Relaxed structures from a DFT study of In in place of Ti at the head-to-tail 90° domain wall on (101) in tetragonal PbTiO3

They can include metastable forms and reference structures, such as a clean host or a free molecule. Learned potentials proposed many of the starting structures, and made any amorphous part.

The defect with the wall at one place (InO156Pb52Ti51, charge -1), relaxed in r2SCAN+rVV10:
260
Lattice="5.7218 7.7498 0 -5.7218 7.7498 0 3.3436 -0.0001 37.0891" pbc="T T T"
O -1.336 1.938 0.442
O -4.211 5.813 0.387
O -1.336 5.813 0.442
O 1.511 5.813 0.388
O -4.211 9.688 0.387
O -1.336 9.688 0.442
O 1.511 9.688 0.387
O -1.336 13.563 0.442
O 0.116 3.875 1.808
O 0.116 7.75 1.808
O 5.838 7.75 1.808
O 0.116 11.625 1.808
Ti -0.074 1.937 2.067
Ti -0.074 5.812 2.067
Ti -0.074 9.687 2.067
Ti -0.074 13.562 2.067
Pb 2.685 3.875 2.197
Pb -3.037 7.75 2.197
Pb 2.685 7.75 2.197
Pb 2.685 11.624 2.197
O 1.468 1.938 3.24
O 1.468 5.813 3.241
O 1.468 9.687 3.24
O 1.469 13.562 3.239
O -1.396 5.813 3.256
O 4.327 5.813 3.256
O -1.395 9.688 3.256
O 4.326 9.687 3.256
O 2.789 3.875 4.655
O 2.789 7.75 4.655
O -2.933 7.75 4.655
O 2.789 11.625 4.654
Ti -3.175 5.812 4.928
Ti 2.547 5.812 4.929
Ti -3.175 9.688 4.928
Ti 2.547 9.687 4.928
Pb -0.431 3.875 5.046
Pb -0.431 7.75 5.046
Pb 5.291 7.75 5.045
Pb -0.431 11.625 5.045
O 1.234 1.938 6.1
O -1.617 5.813 6.096
O 1.234 5.813 6.101
O 4.105 5.813 6.095
O -1.617 9.687 6.095
O 1.234 9.687 6.1
O 4.105 9.688 6.095
O 1.233 13.562 6.098
O -0.307 3.875 7.515
O -0.307 7.75 7.515
O 5.416 7.75 7.514
O -0.306 11.624 7.514
Ti -0.553 1.937 7.788
Ti -0.553 5.813 7.789
Ti -0.553 9.688 7.788
Ti -0.552 13.562 7.787
Pb 2.191 3.877 7.915
Pb 2.191 7.749 7.915
Pb -3.53 7.751 7.912
Pb 2.192 11.624 7.912
O 1.012 1.939 8.948
O 1.011 9.687 8.948
O 1.015 13.562 8.943
O -1.866 5.813 8.961
O 1.011 5.813 8.951
O 3.859 5.813 8.961
O -1.865 9.689 8.961
O 3.857 9.686 8.961
O 2.312 3.876 10.373
O 2.312 7.749 10.373
O -3.409 7.751 10.369
O 2.313 11.624 10.369
Ti 2.075 1.939 10.65
Ti 2.078 13.563 10.645
Ti 2.074 5.813 10.655
Ti 2.075 9.686 10.65
Pb -0.904 3.874 10.777
Pb 4.818 7.749 10.776
Pb -0.904 7.751 10.777
Pb -0.904 11.627 10.776
O 0.751 1.94 11.814
O -2.091 5.813 11.812
O 0.75 5.813 11.82
O 3.629 5.813 11.814
O -2.092 9.685 11.812
O 0.751 9.686 11.814
O 3.629 9.69 11.813
O 0.747 13.563 11.799
O -0.779 3.877 13.226
O -0.779 7.749 13.226
O 4.943 7.753 13.225
O -0.779 11.623 13.224
Ti -0.97 5.813 13.514
Ti 4.746 5.813 13.517
Ti -0.98 9.686 13.517
Ti 4.742 9.69 13.517
Pb 1.772 3.874 13.633
Pb -3.956 7.755 13.608
Pb 1.772 7.751 13.633
Pb 1.766 11.62 13.608
O 0.577 13.563 14.611
O 0.554 1.945 14.655
O -2.313 5.813 14.689
O 0.562 5.813 14.658
O 3.414 5.814 14.704
O -2.317 9.695 14.696
O 0.553 9.682 14.654
O 3.405 9.681 14.696
O -3.804 7.757 16.033
O 1.918 11.619 16.033
O 1.935 3.877 16.066
O 1.934 7.75 16.066
Ti 1.949 13.563 16.31
Ti 1.916 1.931 16.355
Ti 1.923 5.813 16.355
Ti 1.916 9.694 16.355
Pb -0.96 3.873 16.49
Pb -0.96 7.752 16.49
Pb 4.77 7.778 16.47
Pb -0.952 11.594 16.47
O 0.501 13.564 17.42
O 0.475 1.97 17.533
O -2.378 5.814 17.503
O 0.488 5.813 17.542
O 3.336 5.815 17.507
O -2.391 9.638 17.496
O 0.474 9.658 17.532
O 3.33 9.739 17.497
O -0.915 3.894 18.927
O -0.914 7.732 18.927
O 4.751 7.875 18.886
O -0.971 11.501 18.886
Ti -0.675 5.813 19.213
In 5.032 5.813 19.181
Ti -0.693 9.661 19.225
Ti 5.03 9.715 19.224
Pb 2.271 3.857 19.354
Pb -3.461 7.708 19.379
Pb 2.271 7.768 19.354
Pb 2.262 11.665 19.378
O 0.626 1.931 20.409
O -2.191 5.814 20.412
O 0.607 5.813 20.421
O 3.346 5.814 20.439
O -2.245 9.658 20.412
O 0.626 9.697 20.409
O 3.476 9.719 20.412
O 0.833 13.566 20.576
O 2.136 3.866 21.846
O 2.136 7.761 21.846
O -3.528 7.77 21.869
O 2.193 11.608 21.868
Ti 2.424 1.951 22.095
Ti 2.407 5.813 22.09
Ti 2.424 9.675 22.095
Ti 2.384 13.563 22.054
Pb -0.352 3.886 22.2
Pb -0.353 7.739 22.2
Pb 5.431 7.719 22.188
Pb -0.291 11.655 22.189
O 0.842 1.924 23.267
O -2.007 5.813 23.268
O 0.817 5.813 23.263
O 3.72 5.814 23.279
O -1.998 9.711 23.287
O 0.842 9.704 23.267
O 3.723 9.667 23.288
O 0.867 13.563 23.318
O -0.481 3.871 24.684
O 5.248 7.745 24.698
O -0.481 7.756 24.683
O -0.474 11.632 24.698
Ti -0.226 5.813 24.925
Ti -0.214 9.695 24.927
Ti 5.508 9.682 24.927
Pb 2.768 3.877 25.043
Ti 5.511 5.814 24.953
Pb -2.955 7.741 25.027
Pb 2.768 7.749 25.043
Pb 2.767 11.635 25.027
O 1.081 1.941 26.125
O -1.799 5.814 26.108
O 1.073 5.814 26.121
O 3.927 5.814 26.121
O -1.791 9.692 26.113
O 1.081 9.686 26.125
O 3.931 9.685 26.113
O 1.083 13.563 26.154
O 2.617 3.877 27.539
O -3.102 7.752 27.538
O 2.617 7.75 27.539
O 2.62 11.625 27.538
Ti 2.883 1.937 27.777
Ti 2.881 5.814 27.787
Ti 2.883 9.69 27.777
Ti 2.876 13.563 27.781
Pb 0.141 3.876 27.889
Pb 0.141 7.751 27.889
Pb 5.865 7.755 27.895
Pb 0.143 11.622 27.895
O 1.306 1.939 28.961
O -1.541 5.814 28.97
O 1.304 5.814 28.961
O 4.181 5.814 28.978
O -1.54 9.689 28.973
O 1.306 9.688 28.961
O 4.181 9.688 28.973
O 1.309 13.563 28.968
O 0 3.876 30.385
O 0 7.751 30.385
O 5.723 7.751 30.388
O 0.001 11.625 30.388
Ti 0.26 5.813 30.634
Ti 5.983 5.813 30.637
Ti 0.262 9.687 30.634
Ti 5.984 9.689 30.634
Pb 3.245 3.875 30.745
Pb -2.477 7.751 30.743
Pb 3.245 7.752 30.745
Pb 3.244 11.626 30.743
O 1.567 1.94 31.821
O -1.313 5.813 31.809
O 1.566 5.813 31.82
O 4.409 5.813 31.812
O -1.312 9.688 31.811
O 1.567 9.687 31.821
O 4.41 9.689 31.811
O 1.566 13.563 31.824
O 3.106 3.876 33.235
O -2.616 7.751 33.234
O 3.106 7.751 33.235
O 3.106 11.626 33.234
Ti 3.351 1.938 33.488
Ti 3.351 5.813 33.489
Ti 3.351 9.688 33.488
Ti 3.35 13.563 33.488
Pb 0.616 3.876 33.596
Pb 0.616 7.75 33.596
Pb 6.338 7.75 33.596
Pb 0.617 11.625 33.596
O 1.787 1.938 34.657
O -1.056 5.813 34.674
O 1.786 5.813 34.657
O 4.666 5.813 34.676
O -1.055 9.688 34.675
O 1.787 9.688 34.657
O 4.666 9.688 34.675
O 1.787 13.563 34.658
O 0.468 3.876 36.066
O 0.468 7.75 36.066
O 6.19 7.75 36.066
O 0.468 11.625 36.066
Ti 0.642 5.813 36.34
Ti 6.363 5.813 36.34
Ti 0.642 9.688 36.34
Ti 6.364 9.687 36.34
Pb 3.617 3.875 36.424
Pb -2.105 7.75 36.424
Pb 3.617 7.75 36.424
Pb 3.617 11.625 36.424

The defect with the wall at one place (InO156Pb52Ti51, charge -1), relaxed in r2SCAN+rVV10:
260
Lattice="5.7218 7.7498 0 -5.7218 7.7498 0 3.1135 -0.0001 37.0891" pbc="T T T"
O 1.291 1.938 0.385
O -1.556 5.813 0.439
O 1.29 5.813 0.386
O 4.166 5.813 0.439
O -1.556 9.688 0.439
O 1.291 9.688 0.385
O 4.166 9.688 0.439
O 1.29 13.563 0.385
O -0.102 3.875 1.806
O -0.102 7.75 1.806
O 5.62 7.75 1.806
O -0.102 11.625 1.806
Ti -0.293 1.938 2.062
Ti -0.293 5.812 2.062
Ti -0.293 9.687 2.062
Ti -0.293 13.562 2.062
Pb 2.464 3.875 2.19
Pb -3.258 7.75 2.191
Pb 2.464 7.75 2.191
Pb 2.464 11.624 2.191
O 1.251 1.938 3.237
O 1.251 5.812 3.237
O 1.251 9.687 3.237
O 1.252 13.562 3.236
O -1.613 5.812 3.253
O 4.109 5.812 3.253
O -1.613 9.687 3.253
O 4.109 9.687 3.253
O 2.577 3.875 4.651
O -3.145 7.75 4.65
O 2.577 7.75 4.651
O 2.577 11.625 4.65
Ti -3.386 5.812 4.921
Ti 2.336 5.812 4.922
Ti -3.386 9.687 4.921
Ti 2.336 9.687 4.921
Pb -0.642 3.875 5.038
Pb -0.642 7.749 5.038
Pb 5.08 7.75 5.037
Pb -0.642 11.624 5.037
O 1.024 1.938 6.096
O -1.827 5.812 6.091
O 1.025 5.812 6.097
O 3.896 5.812 6.09
O -1.826 9.687 6.09
O 1.024 9.687 6.096
O 3.896 9.688 6.09
O 1.023 13.562 6.095
O -0.511 3.875 7.509
O -0.511 7.749 7.509
O 5.212 7.75 7.508
O -0.51 11.624 7.508
Ti -0.755 1.937 7.779
Ti -0.755 5.812 7.78
Ti -0.755 9.687 7.779
Ti -0.754 13.562 7.777
Pb 1.99 3.876 7.906
Pb 1.99 7.748 7.906
Pb -3.731 7.751 7.904
Pb 1.991 11.623 7.904
O 0.81 1.938 8.944
O 0.809 5.812 8.946
O 0.809 9.686 8.944
O 0.812 13.562 8.939
O -2.066 5.812 8.955
O 3.658 5.812 8.953
O -2.066 9.688 8.954
O 3.656 9.687 8.954
O 2.117 3.876 10.366
O 2.117 7.749 10.366
O -3.605 7.751 10.363
O 2.117 11.624 10.363
Ti 1.876 1.939 10.641
Ti 1.875 5.812 10.645
Ti 1.876 9.686 10.64
Ti 1.878 13.562 10.636
Pb -1.101 3.875 10.768
Pb -1.101 7.75 10.768
Pb 4.621 7.748 10.766
Pb -1.101 11.627 10.766
O 0.56 1.941 11.811
O -2.286 5.813 11.806
O 0.56 5.812 11.817
O 3.437 5.813 11.802
O -2.285 9.685 11.803
O 0.559 9.684 11.811
O 3.437 9.69 11.803
O 0.555 13.563 11.797
O -0.978 3.878 13.225
O -0.978 7.747 13.225
O 4.746 7.753 13.22
O -0.976 11.623 13.22
Ti -1.205 5.813 13.507
Ti 4.521 5.813 13.505
Ti -1.204 9.687 13.503
Ti 4.518 9.689 13.503
Pb 1.538 3.875 13.638
Pb -4.187 7.758 13.616
Pb 1.538 7.751 13.638
Pb 1.535 11.617 13.616
O 0.363 13.563 14.626
O 0.343 1.943 14.665
O -2.531 5.813 14.676
O 0.346 5.813 14.673
O 3.199 5.813 14.677
O -2.525 9.698 14.675
O 0.343 9.683 14.665
O 3.196 9.678 14.675
O -4.051 7.757 16.046
O 1.672 11.619 16.046
O 1.68 3.874 16.081
O 1.68 7.752 16.081
Ti 1.543 13.563 16.325
Ti 1.494 1.931 16.381
Ti 1.499 5.813 16.377
Ti 1.493 9.695 16.381
Pb -1.471 3.872 16.483
Pb -1.472 7.754 16.483
Pb 4.241 7.788 16.464
Pb -1.48 11.587 16.464
O -2.699 5.813 17.497
O 3.006 5.814 17.488
O -2.726 9.644 17.49
O 2.996 9.733 17.491
O 0.193 13.563 17.48
O 0.139 1.965 17.572
O 0.157 5.813 17.583
O 0.138 9.662 17.572
O 4.348 3.747 18.905
O -1.316 7.732 18.937
O 4.349 7.88 18.905
O 4.406 11.644 18.937
Ti -1.119 5.814 19.215
In 4.592 5.813 19.165
Ti -1.134 9.661 19.234
Ti 4.589 9.716 19.233
Pb 1.82 3.859 19.373
Pb -3.919 7.705 19.39
Pb 1.82 7.767 19.373
Pb 1.805 11.67 19.389
O 3.046 1.906 20.421
O 0.173 5.814 20.433
O 2.916 5.814 20.449
O 0.196 9.691 20.423
O 3.046 9.721 20.421
O 5.918 9.686 20.423
O 3.099 13.564 20.416
O 0.401 13.566 20.567
O 1.698 3.866 21.851
O 1.697 7.762 21.852
O 7.472 7.768 21.87
O 1.75 11.61 21.869
Ti 1.979 1.949 22.098
Ti 1.967 5.814 22.092
Ti 1.979 9.678 22.098
Ti 1.939 13.563 22.06
Pb -0.794 3.889 22.196
Pb -0.794 7.737 22.196
Pb 4.984 7.722 22.185
Pb -0.738 11.653 22.186
O 3.279 1.959 23.291
O 0.377 5.814 23.269
O 3.277 5.814 23.285
O 6.145 5.814 23.317
O 0.4 9.706 23.273
O 3.279 9.669 23.291
O 6.122 9.673 23.273
O 3.272 13.564 23.271
O 4.8 3.883 24.7
O 4.8 7.745 24.7
O -0.926 7.756 24.688
O 4.795 11.622 24.689
Ti -0.669 5.814 24.926
Ti -0.66 9.694 24.928
Ti 5.062 9.683 24.928
Pb 2.323 3.878 25.042
Ti 5.063 5.814 24.952
Pb -3.399 7.742 25.029
Pb 2.323 7.75 25.042
Pb 2.323 11.635 25.028
O 3.484 1.943 26.116
O 0.627 5.814 26.126
O 3.48 5.814 26.123
O 0.634 9.687 26.129
O 3.484 9.685 26.116
O 6.355 9.69 26.129
O 3.476 13.564 26.111
O 6.356 5.814 26.154
O 2.168 3.877 27.542
O 2.168 7.75 27.542
O 7.893 7.752 27.541
O 2.171 11.626 27.541
Ti 2.435 1.937 27.778
Ti 2.432 5.814 27.787
Ti 2.435 9.69 27.778
Ti 2.429 13.564 27.782
Pb -0.306 3.876 27.887
Pb -0.306 7.751 27.888
Pb 5.417 7.755 27.893
Pb -0.305 11.623 27.893
O 3.731 1.939 28.975
O 0.855 5.814 28.962
O 3.731 5.814 28.98
O 6.581 5.814 28.968
O 0.857 9.689 28.962
O 3.731 9.688 28.975
O 6.578 9.689 28.962
O 3.731 13.564 28.973
O 5.271 3.876 30.39
O -0.451 7.751 30.387
O 5.271 7.751 30.39
O 5.27 11.626 30.387
Ti -0.19 5.813 30.634
Ti 5.532 5.813 30.636
Ti -0.189 9.687 30.633
Ti 5.533 9.689 30.633
Pb 2.795 3.875 30.743
Pb -2.927 7.751 30.741
Pb 2.795 7.752 30.743
Pb 2.795 11.626 30.741
O 3.958 1.938 31.811
O 1.114 5.813 31.822
O 3.958 5.814 31.812
O 6.837 5.814 31.825
O 1.116 9.687 31.821
O 3.958 9.689 31.811
O 6.838 9.689 31.822
O 3.957 13.563 31.81
O 2.655 3.876 33.236
O 2.654 7.751 33.236
O 8.376 7.751 33.235
O 2.654 11.625 33.235
Ti 2.899 1.938 33.487
Ti 2.9 5.813 33.487
Ti 2.899 9.688 33.487
Ti 2.898 13.563 33.486
Pb 0.166 3.875 33.592
Pb 0.166 7.75 33.592
Pb 5.887 7.751 33.592
Pb 0.166 11.625 33.592
O 4.214 1.938 34.675
O 1.335 5.813 34.656
O 4.215 5.813 34.675
O 7.057 5.813 34.657
O 1.335 9.688 34.656
O 4.214 9.688 34.674
O 7.057 9.688 34.656
O 4.214 13.563 34.674
O 5.739 3.875 36.065
O 0.017 7.75 36.065
O 5.739 7.75 36.065
O 5.739 11.625 36.065
Ti 0.19 5.812 36.337
Ti 5.912 5.813 36.337
Ti 0.19 9.688 36.337
Ti 5.912 9.688 36.337
Pb 3.164 3.875 36.419
Pb -2.557 7.75 36.419
Pb 3.164 7.75 36.419
Pb 3.164 11.625 36.419

The defect with the wall at one place (InO156Pb52Ti51, charge -1), relaxed in r2SCAN+rVV10:
260
Lattice="5.7218 7.7498 0 -5.7218 7.7498 0 2.8701 -0.0001 37.0891" pbc="T T T"
O 1.311 1.938 0.382
O -1.536 5.813 0.437
O 1.311 5.813 0.383
O 4.186 5.813 0.436
O -1.536 9.688 0.437
O 1.311 9.688 0.382
O 4.186 9.688 0.437
O 1.311 13.563 0.382
O -0.085 3.875 1.803
O -0.085 7.75 1.803
O 5.637 7.75 1.803
O -0.085 11.625 1.803
Ti -0.275 1.938 2.062
Ti -0.275 5.813 2.062
Ti -0.275 9.687 2.062
Ti -0.275 13.562 2.062
Pb 2.484 3.875 2.193
Pb -3.238 7.75 2.193
Pb 2.484 7.75 2.193
Pb 2.484 11.625 2.193
O 1.267 1.938 3.236
O 1.267 5.812 3.236
O 1.267 9.687 3.236
O 1.267 13.562 3.235
O -1.597 5.813 3.251
O 4.125 5.813 3.25
O -1.597 9.687 3.251
O 4.125 9.688 3.251
O 2.587 7.75 4.65
O 2.587 3.875 4.65
O -3.135 7.75 4.65
O 2.587 11.625 4.65
Ti -3.378 5.812 4.924
Ti 2.344 5.812 4.924
Ti -3.378 9.688 4.924
Ti 2.344 9.687 4.924
Pb -0.633 3.875 5.041
Pb -0.633 7.75 5.041
Pb 5.089 7.75 5.041
Pb -0.633 11.624 5.041
O 1.031 1.938 6.096
O -1.82 5.812 6.091
O 1.031 5.812 6.096
O 3.903 5.812 6.089
O -1.82 9.687 6.09
O 1.031 9.687 6.096
O 3.902 9.688 6.09
O 1.03 13.562 6.096
O -0.512 3.875 7.511
O -0.512 7.75 7.511
O 5.21 7.75 7.51
O -0.512 11.624 7.51
Ti -0.759 1.938 7.783
Ti -0.759 5.812 7.784
Ti -0.759 9.687 7.783
Ti -0.759 13.562 7.782
Pb 1.986 3.876 7.912
Pb 1.986 7.749 7.912
Pb -3.735 7.751 7.912
Pb 1.986 11.624 7.912
O 0.803 1.938 8.947
O 0.803 5.813 8.947
O 0.803 9.687 8.947
O 0.804 13.562 8.944
O -2.072 5.813 8.956
O 3.65 5.813 8.952
O -2.072 9.687 8.954
O 3.65 9.688 8.954
O 2.105 3.875 10.368
O -3.617 7.75 10.368
O 2.105 7.75 10.368
O 2.104 11.625 10.368
Ti 1.861 1.939 10.648
Ti 1.861 5.813 10.648
Ti 1.861 9.687 10.648
Ti 1.861 13.563 10.645
Pb -1.115 3.876 10.776
Pb -1.115 7.75 10.776
Pb 4.607 7.749 10.773
Pb -1.114 11.626 10.773
O 0.544 1.941 11.815
O -2.301 5.813 11.807
O 0.546 5.813 11.817
O 3.425 5.813 11.799
O -2.301 9.686 11.805
O 0.544 9.684 11.815
O 3.421 9.689 11.805
O 0.542 13.563 11.808
O -1.002 3.878 13.229
O -1.002 7.748 13.229
O 4.724 7.753 13.224
O -0.998 11.623 13.224
Ti -1.241 5.813 13.514
Ti 4.492 5.813 13.509
Ti -1.231 9.686 13.509
Ti 4.491 9.69 13.509
Pb 1.51 3.876 13.643
Pb -4.216 7.757 13.639
Pb 1.51 7.751 13.643
Pb 1.506 11.619 13.638
O 0.315 1.938 14.674
O -2.565 5.813 14.678
O 0.313 5.813 14.674
O 3.16 5.813 14.659
O -2.553 9.696 14.676
O 0.315 9.688 14.673
O 3.169 9.68 14.676
O 0.326 13.563 14.655
O 1.635 3.873 16.082
O -4.094 7.754 16.074
O 1.635 7.754 16.082
O 1.628 11.623 16.074
Ti 1.424 1.937 16.394
Ti 1.414 5.814 16.378
Ti 1.424 9.69 16.394
Ti 1.461 13.563 16.354
Pb -1.548 3.869 16.499
Pb -1.548 7.758 16.499
Pb 4.159 7.795 16.474
Pb -1.562 11.582 16.474
O -2.749 5.813 17.522
O 2.947 5.813 17.47
O -2.765 9.655 17.515
O 2.957 9.722 17.515
O 0.143 13.563 17.534
O 0.094 1.981 17.572
O 0.101 5.813 17.585
O 0.094 9.646 17.572
O -1.395 3.895 18.935
O -1.395 7.733 18.935
O 4.337 7.883 18.904
O -1.385 11.495 18.904
Ti -1.39 5.814 19.223
In 4.355 5.814 19.16
Ti -1.387 9.665 19.25
Ti 4.335 9.713 19.25
Pb 1.454 3.888 19.385
Pb 1.453 7.74 19.385
Pb 7.17 7.725 19.383
Pb 1.448 11.652 19.383
O 2.878 1.929 20.44
O -0.001 5.814 20.412
O 0.034 9.661 20.412
O 2.878 9.698 20.44
O 5.756 9.717 20.412
O 2.922 13.564 20.435
O 2.723 5.814 20.476
O 0.238 13.564 20.505
O 1.461 3.868 21.856
O 1.461 7.759 21.856
O 7.24 7.77 21.852
O 1.518 11.607 21.852
Ti 1.728 1.951 22.086
Ti 1.738 5.814 22.081
Ti 1.728 9.677 22.086
Ti 1.693 13.564 22.054
Pb -1.046 3.9 22.191
Pb -1.046 7.727 22.191
Pb 4.716 7.747 22.202
Pb -1.006 11.63 22.203
O 3.031 1.965 23.286
O 0.131 5.814 23.264
O 3.037 5.814 23.297
O 5.898 5.814 23.289
O 0.155 9.71 23.264
O 3.031 9.662 23.286
O 5.877 9.668 23.264
O 3.027 13.564 23.27
O 4.561 3.882 24.682
O 4.561 7.745 24.682
O -1.167 7.757 24.683
O 4.555 11.62 24.683
Ti -0.907 5.814 24.917
Ti 4.816 5.814 24.939
Ti -0.903 9.689 24.926
Ti 4.819 9.688 24.926
Pb 2.078 3.878 25.036
Pb -3.643 7.74 25.024
Pb 2.078 7.748 25.035
Pb 2.079 11.636 25.024
O 3.247 1.946 26.11
O 0.391 5.814 26.117
O 3.248 5.814 26.12
O 6.118 5.814 26.133
O 0.396 9.687 26.121
O 3.247 9.681 26.11
O 6.117 9.69 26.121
O 3.238 13.564 26.103
O 1.933 3.877 27.536
O 1.933 7.75 27.536
O 7.658 7.752 27.531
O 1.936 11.625 27.531
Ti 2.2 1.938 27.774
Ti 2.199 5.813 27.783
Ti 2.2 9.689 27.774
Ti 2.196 13.563 27.775
Pb -0.541 3.877 27.885
Pb -0.541 7.749 27.885
Pb 5.182 7.753 27.889
Pb -0.54 11.623 27.889
O 3.498 1.938 28.968
O 0.622 5.813 28.956
O 3.499 5.813 28.975
O 6.347 5.813 28.958
O 0.623 9.689 28.955
O 3.498 9.688 28.968
O 6.345 9.688 28.955
O 3.498 13.563 28.965
O 5.043 3.875 30.382
O -0.68 7.75 30.381
O 5.043 7.751 30.382
O 5.042 11.626 30.381
Ti -0.419 5.813 30.631
Ti 5.303 5.813 30.631
Ti -0.418 9.687 30.629
Ti 5.304 9.689 30.629
Pb 2.565 3.874 30.741
Pb -3.157 7.75 30.739
Pb 2.565 7.751 30.741
Pb 2.565 11.625 30.739
O 3.731 1.938 31.806
O 0.888 5.813 31.815
O 3.731 5.813 31.807
O 6.61 5.813 31.816
O 0.889 9.687 31.815
O 3.731 9.688 31.805
O 6.611 9.688 31.815
O 3.73 13.563 31.805
O 2.43 3.875 33.23
O 2.43 7.75 33.23
O 8.151 7.75 33.23
O 2.429 11.625 33.229
Ti 2.675 1.938 33.484
Ti 2.675 5.813 33.485
Ti 2.675 9.688 33.484
Ti 2.674 13.563 33.484
Pb -0.059 3.875 33.591
Pb -0.059 7.75 33.591
Pb 5.662 7.75 33.591
Pb -0.059 11.625 33.591
O 3.991 1.937 34.67
O 1.111 5.813 34.652
O 3.991 5.813 34.671
O 6.833 5.813 34.652
O 1.111 9.688 34.652
O 3.991 9.688 34.67
O 6.833 9.688 34.652
O 3.99 13.563 34.669
O 5.516 3.875 36.061
O -0.206 7.75 36.061
O 5.515 7.75 36.061
O 5.516 11.625 36.061
Ti -0.032 5.813 36.335
Ti 5.689 5.812 36.335
Ti -0.032 9.688 36.335
Ti 5.689 9.687 36.335
Pb 2.943 3.875 36.42
Pb -2.779 7.75 36.42
Pb 2.943 7.75 36.42
Pb 2.943 11.625 36.42
